Relaxed structures from a DFT study of Se on Te's site in free-standing monolayer 2H-MoTe2

They can include metastable forms and reference structures, such as a clean host or a free molecule. Learned potentials proposed many of the starting structures, and made any amorphous part.

A slab (Mo36SeTe71, charge +2), relaxed in r2SCAN+rVV10:
108
Lattice="21.2375 0 0 -10.6187 18.3922 0 0 0 20" pbc="T T F"
Te -0.002 2.046 8.139
Te 3.541 2.048 8.234
Te 17.698 2.044 8.233
Te -1.769 5.11 8.234
Te 1.771 5.105 8.234
Te -0.003 8.179 8.247
Te 10.617 14.305 8.25
Te -8.85 17.368 8.234
Te -5.308 17.37 8.243
Te 5.304 17.371 8.246
Te 8.854 17.373 8.232
Te 7.079 2.042 8.256
Te 10.616 2.047 8.262
Te 14.162 2.047 8.256
Te 5.309 5.112 8.251
Te 8.852 5.112 8.262
Te 12.389 5.107 8.262
Te 15.924 5.112 8.25
Te -3.54 8.171 8.256
Te 3.543 8.175 8.256
Te 7.081 8.172 8.262
Te 10.617 8.176 8.266
Te 14.161 8.177 8.263
Te -5.313 11.241 8.262
Te -1.768 11.242 8.259
Te 1.771 11.237 8.258
Te 5.308 11.241 8.263
Te 8.853 11.242 8.261
Te 12.389 11.237 8.262
Te -7.077 14.308 8.256
Te -3.539 14.302 8.259
Te -0.002 14.307 8.26
Te 3.543 14.307 8.257
Te 7.081 14.303 8.255
Te -1.766 17.373 8.258
Te 1.77 17.368 8.258
Mo 3.531 0.007 10.03
Mo 17.705 -0.001 10.031
Mo 0.004 0.06 10.005
Mo -1.725 3.04 10.004
Mo 1.721 3.033 10.005
Mo 5.303 3.07 10.047
Mo 15.944 3.071 10.046
Mo 0.006 6.125 10.032
Mo 3.53 6.123 10.047
Mo 17.701 6.116 10.047
Mo 8.852 15.341 10.045
Mo 12.382 15.331 10.046
Mo 10.624 0.003 10.058
Mo 14.159 0.004 10.052
Mo 8.84 3.07 10.059
Mo 12.392 3.061 10.059
Mo 7.076 6.124 10.059
Mo 10.624 6.132 10.063
Mo 14.157 6.132 10.058
Mo -5.302 9.196 10.059
Mo -1.772 9.194 10.053
Mo 1.768 9.186 10.053
Mo 5.313 9.194 10.059
Mo 8.843 9.201 10.062
Mo 12.39 9.193 10.063
Mo -7.085 12.269 10.059
Mo -3.54 12.256 10.059
Mo 0.006 12.263 10.057
Mo 3.534 12.266 10.058
Mo 7.083 12.26 10.058
Mo 10.623 12.27 10.058
Mo -5.307 15.336 10.052
Mo -1.775 15.331 10.057
Mo 1.772 15.322 10.057
Mo 5.317 15.335 10.052
Mo -3.546 18.386 10.052
Se -0.004 2.047 11.585
Te 3.498 2.05 11.823
Te 17.742 2.046 11.823
Te -1.75 5.07 11.823
Te 1.752 5.065 11.825
Te -0.002 8.156 11.846
Te -7.084 14.321 11.85
Te 7.088 14.316 11.849
Te -8.874 17.405 11.822
Te -5.328 17.382 11.846
Te 5.324 17.383 11.844
Te 8.878 17.41 11.824
Te 7.065 2.041 11.85
Te 10.616 2.046 11.856
Te 14.176 2.047 11.85
Te 5.296 5.104 11.851
Te 8.848 5.11 11.86
Te 12.393 5.105 11.859
Te 15.936 5.105 11.852
Te -3.533 8.159 11.851
Te 3.535 8.163 11.851
Te 7.077 8.169 11.86
Te 10.616 8.177 11.861
Te 14.165 8.174 11.859
Te -5.312 11.242 11.857
Te -1.766 11.236 11.854
Te 1.77 11.231 11.855
Te 5.308 11.242 11.855
Te 8.853 11.247 11.859
Te 12.388 11.242 11.859
Te -3.544 14.306 11.854
Te -0.002 14.307 11.855
Te 3.547 14.311 11.854
Te 10.616 14.321 11.851
Te -1.772 17.375 11.854
Te 1.776 17.37 11.854

A slab (Mo36SeTe71, charge +1, net moment 1 μB), relaxed in r2SCAN+rVV10:
108
Lattice="21.2375 0 0 -10.6187 18.3922 0 0 0 20" pbc="T T F"
Te -0.003 2.046 8.14
Te 3.538 2.048 8.234
Te 17.696 2.046 8.234
Te -1.772 5.111 8.234
Te 1.769 5.107 8.234
Te -0.004 8.181 8.247
Te -8.852 17.37 8.234
Te -5.308 17.37 8.245
Te 5.302 17.371 8.247
Te 8.85 17.372 8.233
Te 7.077 2.044 8.259
Te 10.616 2.047 8.263
Te 14.158 2.047 8.257
Te 5.308 5.112 8.251
Te 8.849 5.112 8.264
Te 12.386 5.11 8.265
Te 15.922 5.113 8.251
Te -3.542 8.174 8.258
Te 3.539 8.175 8.258
Te 7.078 8.174 8.265
Te 10.615 8.177 8.267
Te 14.157 8.177 8.265
Te -5.314 11.241 8.264
Te -1.771 11.242 8.261
Te 1.769 11.24 8.261
Te 5.307 11.241 8.264
Te 8.849 11.241 8.264
Te 12.386 11.239 8.265
Te -7.08 14.307 8.258
Te -3.541 14.304 8.261
Te -0.003 14.307 8.262
Te 3.539 14.306 8.261
Te 7.079 14.305 8.258
Te 10.616 14.305 8.251
Te -1.769 17.373 8.261
Te 1.767 17.371 8.261
Mo 3.532 0.006 10.029
Mo 17.702 0.002 10.029
Mo 0 0.059 10.003
Mo -1.726 3.041 10.002
Mo 1.719 3.036 10.004
Mo 5.298 3.071 10.045
Mo 15.94 3.071 10.045
Mo 0.001 6.126 10.03
Mo 3.531 6.122 10.045
Mo 17.699 6.119 10.045
Mo 8.853 15.34 10.045
Mo 12.379 15.334 10.045
Mo 10.619 0.004 10.058
Mo 14.16 0.004 10.052
Mo 8.842 3.068 10.059
Mo 12.39 3.064 10.059
Mo 7.072 6.126 10.058
Mo 10.619 6.134 10.063
Mo 14.158 6.132 10.058
Mo -5.307 9.196 10.059
Mo -1.771 9.194 10.052
Mo 1.764 9.19 10.052
Mo 5.308 9.196 10.059
Mo 8.845 9.199 10.063
Mo 12.386 9.195 10.063
Mo -7.085 12.268 10.059
Mo -3.542 12.26 10.059
Mo 0.001 12.263 10.058
Mo 3.536 12.264 10.059
Mo 7.079 12.263 10.059
Mo 10.619 12.27 10.058
Mo -5.312 15.336 10.052
Mo -1.775 15.331 10.058
Mo 1.769 15.326 10.058
Mo 5.313 15.335 10.052
Mo -3.548 18.39 10.052
Se -0.005 2.046 11.582
Te 3.495 2.05 11.82
Te 7.062 2.044 11.847
Te 14.173 2.047 11.847
Te 17.74 2.048 11.819
Te -1.753 5.071 11.819
Te 1.749 5.068 11.82
Te 5.294 5.104 11.85
Te 15.936 5.105 11.849
Te -3.535 8.161 11.848
Te -0.004 8.157 11.843
Te 3.532 8.162 11.847
Te -7.088 14.32 11.847
Te 7.086 14.318 11.847
Te 10.615 14.321 11.849
Te -8.876 17.407 11.819
Te -5.329 17.382 11.844
Te 5.323 17.383 11.842
Te 8.874 17.41 11.82
Te 10.616 2.046 11.855
Te 8.844 5.11 11.857
Te 12.391 5.107 11.856
Te 7.074 8.171 11.856
Te 10.615 8.177 11.86
Te 14.161 8.174 11.856
Te -5.313 11.242 11.855
Te -1.77 11.236 11.852
Te 1.768 11.233 11.852
Te 5.306 11.242 11.855
Te 8.849 11.247 11.856
Te 12.386 11.244 11.856
Te -3.546 14.308 11.852
Te -0.003 14.307 11.854
Te 3.544 14.311 11.852
Te -1.776 17.376 11.852
Te 1.774 17.373 11.851

A slab (Mo36SeTe71), relaxed in r2SCAN+rVV10:
108
Lattice="21.2375 0 0 -10.6187 18.3922 0 0 0 20" pbc="T T F"
Te 0.005 2.047 8.142
Te 3.544 2.049 8.236
Te 17.702 2.048 8.237
Te -1.767 5.111 8.237
Te 1.776 5.111 8.236
Te 0.005 8.182 8.247
Te -8.846 17.373 8.235
Te -5.3 17.371 8.246
Te 5.31 17.371 8.246
Te 8.855 17.372 8.237
Te 7.084 2.048 8.26
Te 10.624 2.048 8.264
Te 14.164 2.048 8.261
Te 5.317 5.114 8.251
Te 8.855 5.113 8.266
Te 12.394 5.112 8.268
Te 15.931 5.114 8.252
Te -3.535 8.176 8.262
Te 3.545 8.176 8.26
Te 7.085 8.178 8.266
Te 10.624 8.177 8.266
Te 14.163 8.178 8.267
Te -5.305 11.242 8.264
Te -1.765 11.243 8.264
Te 1.775 11.243 8.263
Te 5.315 11.242 8.263
Te 8.854 11.242 8.267
Te 12.394 11.242 8.266
Te -7.075 14.308 8.261
Te -3.534 14.307 8.263
Te 0.005 14.308 8.262
Te 3.544 14.307 8.264
Te 7.085 14.308 8.26
Te 10.624 14.306 8.25
Te -1.764 17.374 8.263
Te 1.774 17.374 8.264
Mo 3.54 0.005 10.028
Mo 17.705 0.005 10.029
Mo 0.006 0.06 10.003
Mo -1.716 3.039 10.003
Mo 1.726 3.041 10.003
Mo 5.303 3.072 10.044
Mo 15.945 3.074 10.046
Mo -3.532 6.12 10.046
Mo 0.005 6.129 10.029
Mo 3.542 6.121 10.045
Mo -8.855 15.339 10.044
Mo 8.864 15.337 10.044
Mo 7.077 0.003 10.051
Mo 10.624 0.006 10.058
Mo 14.171 0.001 10.052
Mo 8.852 3.068 10.058
Mo 12.395 3.067 10.059
Mo 7.079 6.131 10.057
Mo 10.624 6.136 10.062
Mo 14.17 6.131 10.058
Mo -5.303 9.198 10.059
Mo -1.76 9.193 10.053
Mo 1.77 9.193 10.052
Mo 5.313 9.198 10.058
Mo 8.856 9.198 10.062
Mo 12.392 9.198 10.062
Mo -7.074 12.266 10.058
Mo -3.537 12.263 10.058
Mo 0.005 12.265 10.058
Mo 3.547 12.262 10.058
Mo 7.083 12.267 10.058
Mo 10.625 12.272 10.057
Mo -5.307 15.337 10.051
Mo -1.764 15.329 10.057
Mo 1.774 15.329 10.057
Mo 5.318 15.338 10.052
Se 0.005 2.047 11.581
Te 7.069 2.048 11.843
Te 14.178 2.047 11.844
Te 3.501 2.051 11.816
Te 17.746 2.05 11.817
Te -1.746 5.071 11.817
Te 1.757 5.072 11.817
Te 5.304 5.106 11.847
Te 15.944 5.106 11.85
Te -3.527 8.163 11.844
Te 0.005 8.158 11.842
Te 3.538 8.164 11.844
Te -1.764 11.237 11.849
Te 1.775 11.237 11.849
Te -7.083 14.322 11.843
Te -3.539 14.312 11.849
Te 3.55 14.311 11.848
Te 7.093 14.321 11.844
Te 10.624 14.321 11.848
Te -8.869 17.41 11.817
Te -5.321 17.383 11.841
Te -1.77 17.376 11.848
Te 1.78 17.376 11.849
Te 5.331 17.383 11.843
Te 8.879 17.409 11.815
Te 10.623 2.047 11.854
Te 8.85 5.111 11.853
Te 12.398 5.11 11.853
Te 7.081 8.175 11.853
Te 10.624 8.178 11.858
Te 14.167 8.175 11.854
Te -5.305 11.243 11.854
Te 5.315 11.242 11.854
Te 8.855 11.248 11.852
Te 12.393 11.247 11.853
Te 0.005 14.308 11.853

A slab (Mo36SeTe71, charge -1, net moment 1 μB), relaxed in r2SCAN+rVV10:
108
Lattice="21.2375 0 0 -10.6187 18.3922 0 0 0 20" pbc="T T F"
Te 0.005 2.043 8.144
Te 3.544 2.046 8.239
Te 17.704 2.046 8.239
Te -1.766 5.109 8.238
Te 1.775 5.109 8.24
Te -8.845 17.369 8.239
Te 8.856 17.37 8.239
Te 7.083 2.045 8.264
Te 10.623 2.046 8.269
Te 14.164 2.046 8.263
Te 5.315 5.111 8.258
Te 8.853 5.11 8.271
Te 12.393 5.11 8.271
Te 15.931 5.111 8.257
Te -3.536 8.175 8.263
Te 0.004 8.182 8.251
Te 3.543 8.174 8.263
Te 7.083 8.175 8.272
Te 10.621 8.175 8.272
Te 14.161 8.175 8.27
Te -5.307 11.24 8.268
Te -1.767 11.242 8.266
Te 1.774 11.242 8.267
Te 5.313 11.24 8.27
Te 8.852 11.238 8.271
Te 12.391 11.239 8.27
Te -7.076 14.305 8.263
Te -3.535 14.306 8.266
Te 0.004 14.307 8.266
Te 3.543 14.305 8.266
Te 7.084 14.305 8.263
Te 10.622 14.302 8.256
Te -5.301 17.369 8.251
Te -1.764 17.372 8.266
Te 1.774 17.373 8.267
Te 5.31 17.369 8.251
Mo 3.539 0.003 10.029
Mo 17.709 0.004 10.028
Mo 0.006 0.057 10.003
Mo -1.715 3.039 10.002
Mo 1.724 3.037 10.003
Mo 5.302 3.068 10.046
Mo 15.945 3.067 10.045
Mo -3.529 6.122 10.045
Mo 0.004 6.127 10.029
Mo 3.539 6.121 10.046
Mo -8.852 15.335 10.045
Mo 8.86 15.335 10.045
Mo 7.077 0.001 10.052
Mo 10.623 0.003 10.059
Mo 14.17 0.002 10.052
Mo 8.851 3.065 10.06
Mo 12.397 3.065 10.059
Mo 7.078 6.128 10.059
Mo 10.623 6.132 10.064
Mo 14.167 6.13 10.058
Mo -5.304 9.195 10.059
Mo -1.764 9.193 10.052
Mo 1.771 9.192 10.053
Mo 5.309 9.194 10.06
Mo 8.853 9.196 10.064
Mo 12.391 9.196 10.063
Mo -7.077 12.264 10.059
Mo -3.538 12.262 10.058
Mo 0.003 12.264 10.058
Mo 3.544 12.263 10.059
Mo 7.084 12.266 10.06
Mo 10.621 12.266 10.058
Mo -5.309 15.333 10.052
Mo -1.766 15.329 10.058
Mo 1.774 15.329 10.058
Mo 5.317 15.332 10.052
Se 0.004 2.043 11.578
Te 3.5 2.048 11.815
Te 7.068 2.045 11.843
Te 14.179 2.045 11.842
Te 17.748 2.048 11.814
Te -1.746 5.069 11.814
Te 1.755 5.07 11.814
Te 5.301 5.103 11.845
Te 15.945 5.103 11.843
Te -3.529 8.162 11.842
Te 0.003 8.157 11.838
Te 3.535 8.161 11.844
Te -1.766 11.236 11.847
Te 1.772 11.236 11.847
Te -7.083 14.318 11.843
Te -3.541 14.31 11.846
Te 0.004 14.307 11.85
Te 3.548 14.31 11.847
Te 7.092 14.319 11.843
Te 10.622 14.318 11.844
Te -8.869 17.406 11.814
Te -5.322 17.381 11.838
Te -1.77 17.374 11.847
Te 1.78 17.375 11.847
Te 5.331 17.381 11.837
Te 8.88 17.406 11.814
Te 10.623 2.045 11.851
Te 8.849 5.108 11.852
Te 12.398 5.108 11.852
Te 7.079 8.172 11.852
Te 10.622 8.175 11.856
Te 14.166 8.173 11.852
Te -5.307 11.241 11.851
Te 5.313 11.241 11.851
Te 8.852 11.244 11.852
Te 12.391 11.244 11.851

A slab (Mo36SeTe71, charge -2), relaxed in r2SCAN+rVV10:
108
Lattice="21.2375 0 0 -10.6187 18.3922 0 0 0 20" pbc="T T F"
Te 0 2.043 8.145
Te 3.538 2.046 8.243
Te 17.698 2.045 8.244
Te -1.772 5.107 8.243
Te 1.771 5.107 8.243
Te -8.853 17.369 8.243
Te 8.85 17.369 8.243
Te 7.078 2.043 8.265
Te 10.618 2.044 8.273
Te 14.158 2.044 8.264
Te 5.31 5.109 8.262
Te 8.849 5.108 8.274
Te 12.387 5.108 8.275
Te 15.926 5.109 8.262
Te -3.541 8.173 8.265
Te -0.001 8.178 8.256
Te 3.54 8.173 8.264
Te 7.079 8.174 8.275
Te 10.618 8.174 8.274
Te 14.157 8.174 8.274
Te -5.311 11.238 8.274
Te -1.771 11.239 8.27
Te 1.769 11.239 8.271
Te 5.31 11.239 8.273
Te 8.848 11.238 8.274
Te 12.388 11.238 8.275
Te -7.08 14.304 8.264
Te -3.54 14.304 8.271
Te -0.001 14.304 8.269
Te 3.538 14.304 8.27
Te 7.078 14.304 8.265
Te 10.618 14.303 8.263
Te -5.307 17.368 8.257
Te -1.77 17.37 8.27
Te 1.768 17.37 8.271
Te 5.305 17.367 8.256
Mo 3.531 0.004 10.031
Mo 17.704 0.003 10.03
Mo -0.001 0.059 10.004
Mo -1.718 3.035 10.004
Mo 1.717 3.036 10.004
Mo 5.3 3.063 10.047
Mo 15.936 3.064 10.047
Mo -3.535 6.123 10.047
Mo -0.001 6.122 10.03
Mo 3.533 6.123 10.047
Mo -8.853 15.335 10.047
Mo 8.851 15.335 10.047
Mo 7.072 0.002 10.053
Mo 10.618 0 10.06
Mo 14.163 0.003 10.053
Mo 8.843 3.062 10.06
Mo 12.394 3.062 10.06
Mo 7.074 6.127 10.059
Mo 10.617 6.133 10.064
Mo 14.162 6.127 10.059
Mo -5.305 9.192 10.06
Mo -1.77 9.189 10.053
Mo 1.769 9.188 10.053
Mo 5.303 9.192 10.06
Mo 8.851 9.195 10.064
Mo 12.385 9.194 10.064
Mo -7.081 12.267 10.06
Mo -3.54 12.26 10.06
Mo -0.001 12.262 10.059
Mo 3.539 12.261 10.06
Mo 7.08 12.266 10.06
Mo 10.617 12.266 10.059
Mo -5.316 15.33 10.053
Mo -1.769 15.326 10.059
Mo 1.767 15.325 10.059
Mo 5.313 15.329 10.053
Se -0.001 2.043 11.579
Te 3.494 2.048 11.813
Te 7.063 2.043 11.843
Te 10.618 2.043 11.848
Te 14.173 2.043 11.843
Te 17.742 2.048 11.812
Te -1.752 5.068 11.813
Te 1.751 5.068 11.813
Te 5.296 5.101 11.841
Te 8.844 5.106 11.849
Te 12.392 5.106 11.849
Te 15.94 5.101 11.841
Te -3.533 8.16 11.843
Te 0 8.154 11.835
Te 3.532 8.161 11.844
Te 7.075 8.171 11.848
Te 14.161 8.171 11.849
Te -5.31 11.239 11.848
Te -1.77 11.233 11.845
Te 1.768 11.233 11.844
Te 5.309 11.239 11.848
Te 8.849 11.243 11.85
Te 12.387 11.243 11.849
Te -7.087 14.317 11.844
Te -3.545 14.308 11.844
Te -0.001 14.304 11.849
Te 3.543 14.308 11.845
Te 7.085 14.317 11.843
Te 10.618 14.319 11.84
Te -8.876 17.406 11.813
Te -5.328 17.38 11.835
Te -1.776 17.373 11.845
Te 1.775 17.372 11.844
Te 5.326 17.379 11.835
Te 8.874 17.406 11.813
Te 10.618 8.174 11.855

A slab (Mo36SeTe71, charge -1, net moment 1 μB), relaxed in HSE06:
108
Lattice="21.0747 0 0 -10.5374 18.2512 0 0 0 20" pbc="T T F"
Te 0.024 2.043 8.132
Te 3.532 2.023 8.227
Te 7.036 2.03 8.244
Te 10.541 2.028 8.244
Te -1.747 5.096 8.198
Te 1.765 5.078 8.224
Te 5.278 5.076 8.236
Te 15.814 5.067 8.232
Te -3.509 8.113 8.246
Te 0.006 8.126 8.228
Te 3.52 8.119 8.245
Te 7.033 8.121 8.249
Te 10.543 8.119 8.247
Te 14.054 8.115 8.249
Te -5.265 11.154 8.242
Te -1.756 11.155 8.244
Te 1.755 11.154 8.242
Te 5.272 11.16 8.243
Te 12.298 11.161 8.245
Te -3.506 14.19 8.242
Te -0.006 14.188 8.24
Te 7.023 14.217 8.243
Te 10.541 14.216 8.231
Te -8.727 17.226 8.182
Te -5.239 17.23 8.225
Te -1.753 17.231 8.244
Te 1.733 17.228 8.243
Te 5.198 17.202 8.174
Te 14.055 2.014 8.251
Te 17.583 2.021 8.253
Te 8.79 5.075 8.251
Te 12.304 5.068 8.252
Te 8.786 11.172 8.257
Te -7.018 14.196 8.252
Te 3.501 14.185 8.252
Te 8.785 17.296 8.287
Mo 10.528 0.001 10.033
Mo 0.149 0.059 9.984
Mo 1.738 3.027 9.98
Mo 5.276 3.049 10.021
Mo 8.789 3.043 10.033
Mo 12.295 3.034 10.032
Mo -1.664 3.087 9.98
Mo 15.81 3.055 10.019
Mo -3.497 6.073 10.018
Mo -0.004 6.097 10.004
Mo 3.52 6.083 10.02
Mo 7.027 6.089 10.032
Mo 10.547 6.092 10.035
Mo 14.067 6.086 10.03
Mo -5.264 9.131 10.031
Mo -1.746 9.126 10.026
Mo 1.755 9.127 10.026
Mo 5.276 9.135 10.032
Mo 8.79 9.132 10.035
Mo 12.296 9.133 10.034
Mo -7.017 12.162 10.032
Mo -3.512 12.166 10.032
Mo -0.001 12.167 10.031
Mo 3.51 12.154 10.032
Mo 7.015 12.187 10.032
Mo 10.555 12.193 10.03
Mo -8.781 15.236 10.019
Mo -5.251 15.216 10.027
Mo -1.754 15.201 10.032
Mo 1.736 15.202 10.032
Mo 5.253 15.224 10.026
Mo 8.793 15.206 10.02
Mo -6.994 18.229 10.006
Mo -3.505 18.248 10.027
Mo 3.498 18.216 10.026
Mo 6.857 18.197 10.009
Se 0.027 2.047 11.548
Te 8.808 17.325 11.722
Te 3.489 2.026 11.778
Te 7.022 2.03 11.811
Te 10.542 2.028 11.821
Te 14.069 2.015 11.801
Te 17.623 2.025 11.752
Te 1.745 5.04 11.78
Te -1.729 5.058 11.805
Te 5.266 5.069 11.813
Te 8.786 5.074 11.816
Te 12.308 5.067 11.813
Te 15.826 5.061 11.814
Te -3.503 8.1 11.806
Te 0.006 8.103 11.81
Te 3.513 8.107 11.809
Te 7.03 8.118 11.818
Te 10.544 8.119 11.823
Te 14.057 8.112 11.816
Te -1.755 11.148 11.816
Te 1.754 11.148 11.818
Te -5.265 11.153 11.822
Te 5.272 11.161 11.822
Te 8.787 11.177 11.808
Te 12.297 11.165 11.82
Te -7.026 14.208 11.801
Te -3.511 14.193 11.819
Te -0.006 14.188 11.824
Te 3.506 14.189 11.809
Te 7.03 14.228 11.81
Te 10.541 14.229 11.816
Te -5.258 17.241 11.815
Te -1.759 17.233 11.818
Te 1.739 17.23 11.818
Te -8.75 17.26 11.826
Te 5.215 17.212 11.868

A slab (Mo36SeTe71), relaxed in HSE06:
108
Lattice="21.0747 0 0 -10.5374 18.2512 0 0 0 20" pbc="T T F"
Te 0.005 2.029 8.15
Te 3.516 2.031 8.246
Te 17.566 2.03 8.241
Te -1.752 5.069 8.241
Te 1.762 5.071 8.242
Te 0.005 8.119 8.249
Te -8.778 17.239 8.242
Te 8.786 17.238 8.247
Te 7.028 2.031 8.267
Te 10.54 2.03 8.269
Te 14.054 2.03 8.267
Te 5.275 5.073 8.258
Te 8.785 5.072 8.275
Te 12.296 5.071 8.27
Te 15.807 5.073 8.252
Te -3.509 8.112 8.262
Te 3.518 8.112 8.269
Te 7.029 8.114 8.273
Te 10.54 8.113 8.271
Te 14.052 8.114 8.27
Te -5.266 11.156 8.265
Te -1.752 11.157 8.268
Te 1.761 11.156 8.269
Te 5.273 11.154 8.27
Te 8.784 11.155 8.276
Te 12.297 11.155 8.27
Te -7.023 14.199 8.268
Te -3.508 14.197 8.267
Te 0.004 14.198 8.267
Te 3.517 14.197 8.273
Te 7.029 14.197 8.267
Te 10.541 14.195 8.256
Te -5.26 17.237 8.252
Te -1.752 17.24 8.272
Te 1.759 17.239 8.269
Te 5.268 17.236 8.251
Mo 3.513 0.001 10.029
Mo 17.566 0.005 10.028
Mo 0.007 0.059 10.004
Mo -1.704 3.013 10.001
Mo 1.71 3.017 10.003
Mo 5.262 3.049 10.045
Mo 15.823 3.05 10.041
Mo -3.508 6.073 10.039
Mo 0.005 6.083 10.026
Mo 3.514 6.071 10.044
Mo -1.748 9.121 10.047
Mo 1.754 9.122 10.05
Mo -5.266 15.219 10.05
Mo 8.795 15.215 10.045
Mo 12.284 15.222 10.043
Mo 7.02 0.002 10.051
Mo 10.542 0.006 10.057
Mo 14.061 -0.002 10.051
Mo 8.783 3.041 10.058
Mo 12.297 3.043 10.056
Mo 7.022 6.083 10.057
Mo 10.542 6.088 10.06
Mo 14.06 6.081 10.052
Mo -5.262 9.128 10.052
Mo 5.272 9.127 10.059
Mo 8.787 9.125 10.061
Mo 12.294 9.127 10.058
Mo -7.021 12.169 10.055
Mo -3.512 12.169 10.054
Mo 0.005 12.171 10.055
Mo 3.519 12.166 10.058
Mo 7.026 12.172 10.059
Mo 10.544 12.177 10.056
Mo -1.752 15.209 10.056
Mo 1.758 15.212 10.057
Mo 5.278 15.22 10.052
Se 0.004 2.03 11.578
Te 3.473 2.033 11.807
Te 7.014 2.031 11.837
Te 10.542 2.031 11.846
Te 14.07 2.032 11.832
Te 17.608 2.035 11.807
Te -1.735 5.033 11.804
Te 1.741 5.034 11.809
Te 5.261 5.065 11.841
Te 8.782 5.07 11.844
Te 12.303 5.071 11.842
Te 15.821 5.067 11.837
Te -3.502 8.099 11.83
Te 0.002 8.096 11.832
Te 3.509 8.099 11.834
Te 7.026 8.111 11.846
Te 10.542 8.113 11.85
Te 14.058 8.111 11.839
Te -1.753 11.149 11.836
Te 1.759 11.149 11.84
Te -5.265 11.154 11.842
Te 5.272 11.155 11.848
Te 8.786 11.16 11.843
Te 12.298 11.159 11.844
Te -7.03 14.21 11.831
Te -3.513 14.199 11.84
Te 0.003 14.197 11.845
Te 3.521 14.201 11.839
Te 7.037 14.21 11.838
Te 10.542 14.209 11.841
Te -5.28 17.247 11.835
Te -1.757 17.241 11.839
Te 1.765 17.242 11.841
Te 5.288 17.249 11.836
Te -8.802 17.275 11.811
Te 8.809 17.274 11.805

A slab (Mo36SeTe71), relaxed in rev-vdW-DF2:
108
Lattice="21.2289 0 0 -10.6145 18.3848 0 0 0 20" pbc="T T F"
Te 0 2.043 8.126
Te 3.538 2.045 8.22
Te 7.076 2.044 8.245
Te 10.614 2.044 8.249
Te 14.153 2.044 8.244
Te 17.691 2.045 8.219
Te -1.771 5.106 8.22
Te 1.771 5.106 8.22
Te 5.31 5.108 8.237
Te 15.919 5.108 8.237
Te -3.539 8.17 8.245
Te 0 8.176 8.232
Te 3.539 8.17 8.245
Te -5.308 11.235 8.249
Te -1.77 11.236 8.248
Te 1.77 11.236 8.248
Te 5.308 11.234 8.249
Te -7.077 14.299 8.245
Te -3.538 14.298 8.248
Te 0 14.299 8.247
Te 3.538 14.298 8.247
Te 7.077 14.299 8.244
Te 10.615 14.297 8.237
Te -8.846 17.362 8.22
Te -5.303 17.361 8.232
Te -1.768 17.364 8.248
Te 1.768 17.364 8.247
Te 5.303 17.361 8.231
Te 8.847 17.362 8.219
Te 8.846 5.108 8.251
Te 12.383 5.108 8.251
Te 7.077 8.171 8.251
Te 10.614 8.171 8.252
Te 14.152 8.171 8.251
Te 8.846 11.234 8.251
Te 12.383 11.234 8.251
Mo 3.534 0.003 10.028
Mo 17.696 0.003 10.027
Mo 0 0.055 10.002
Mo -1.722 3.037 10.002
Mo 1.722 3.037 10.002
Mo 5.295 3.067 10.045
Mo 15.934 3.067 10.044
Mo 0 6.122 10.028
Mo 3.535 6.116 10.044
Mo 17.694 6.116 10.044
Mo 8.854 15.33 10.044
Mo 12.375 15.33 10.044
Mo 7.07 0 10.052
Mo 10.614 0.002 10.058
Mo 14.159 0 10.051
Mo 8.843 3.064 10.059
Mo 12.386 3.064 10.058
Mo 7.072 6.126 10.058
Mo 10.614 6.129 10.062
Mo 14.157 6.126 10.057
Mo -5.306 9.191 10.059
Mo -1.765 9.187 10.052
Mo 1.765 9.187 10.051
Mo 5.306 9.191 10.058
Mo 8.846 9.192 10.062
Mo 12.383 9.192 10.062
Mo -7.077 12.259 10.059
Mo -3.54 12.255 10.058
Mo 0 12.256 10.057
Mo 3.54 12.256 10.058
Mo 7.077 12.259 10.058
Mo 10.614 12.262 10.057
Mo -5.31 15.326 10.052
Mo -1.769 15.321 10.057
Mo 1.769 15.32 10.057
Mo 5.31 15.327 10.051
Se 0 2.042 11.594
Te 3.495 2.047 11.832
Te 17.734 2.046 11.831
Te -1.751 5.067 11.832
Te 1.751 5.067 11.832
Te -8.871 17.4 11.831
Te 8.871 17.4 11.831
Te 7.061 2.043 11.86
Te 10.615 2.043 11.869
Te 14.168 2.043 11.859
Te 5.296 5.1 11.862
Te 8.841 5.105 11.869
Te 12.388 5.105 11.869
Te 15.933 5.1 11.862
Te -3.531 8.157 11.86
Te 0 8.152 11.856
Te 3.531 8.157 11.859
Te 7.073 8.168 11.869
Te 10.614 8.171 11.874
Te 14.156 8.168 11.869
Te -5.308 11.235 11.869
Te -1.769 11.229 11.864
Te 1.769 11.229 11.864
Te 5.308 11.235 11.868
Te 8.846 11.24 11.869
Te 12.383 11.24 11.869
Te -7.085 14.312 11.86
Te -3.543 14.302 11.865
Te 0 14.299 11.867
Te 3.543 14.303 11.864
Te 7.085 14.312 11.859
Te 10.614 14.313 11.862
Te -5.324 17.373 11.856
Te -1.774 17.366 11.864
Te 1.775 17.366 11.864
Te 5.324 17.373 11.855
